Computed properties of CuSnAlAs2 (Pmmm)

CuSnAlAs2 was derived from CuPbAlAs2 (Pmmm; itself a randomly generated crystal) by replacing Pb by Sn.

How was it computed?
GPAW relaxed the cell in PBE, with GPAW's PBE PAW data sets, plane waves to 550 eV, Gaussian smearing of 0.1 eV. A copy was also relaxed with the machine-learned potential SevenNet-l3i5, r2SCAN (our DFT code) and LDA (VASP).

Computing times, on virtual CPUs of a shared Intel Xeon (Granite Rapids) server
Method | k-points | One run
PBE (GPAW) | 10×7×5 | 73 s on 2 CPUs
r2SCAN (our DFT code) | 10×7×5 | not given
SevenNet-l3i5 | n/a | under 1 s on 1 CPU
One run is the wall time to compute the 5-atom cell from scratch, at fixed geometry with those k-points, plus any analysis of its bands, orbitals and charges, which differs between methods.

The cell's proportions changed by 24% as it relaxed. A machine-learned potential finds that this structure, once disturbed, distorts and gains at least 210 meV per atom. The density of states is a broadened average over interpolated bands, and can be 20% or more from the value at the Fermi level itself. So the relaxed lattice, and any moduli, can be off.

Where are the atoms?
data_CuSnAlAs2
_symmetry_space_group_name_H-M 'Pmmm'
_symmetry_Int_Tables_number 47
_cell_length_a 3.727
_cell_length_b 4.313
_cell_length_c 7.354
_cell_angle_alpha 90
_cell_angle_beta 90
_cell_angle_gamma 90
loop_
_atom_site_label
_atom_site_fract_x
_atom_site_fract_y
_atom_site_fract_z
Al1 0.5 0.5 0
Cu1 0.5 0.5 0.5
As1 0 0.5 0.2348
Sn1 0 0 0.5

What does the calculation predict?
Formation energy (eV/atom): PBE gives 0.194, SevenNet-l3i5 gives 0.155, r2SCAN gives 0.208, LDA gives 0.210
Volume per atom (Å³): PBE gives 23.64, SevenNet-l3i5 gives 23.98, r2SCAN gives 22.52, LDA gives 22.00
Density of states at E_F (states/eV per atom): PBE gives 0.48, r2SCAN gives 0.39, LDA gives 0.45
Highest phonon at Γ (cm⁻¹): SevenNet-l3i5 gives 256, r2SCAN gives 312

It has no band gap in PBE.

What is known of its stability?
At 0 K, r2SCAN finds it unstable, with imaginary vibration at the zone centre (down to 41i cm⁻¹). In PBE it is unstable against its elements.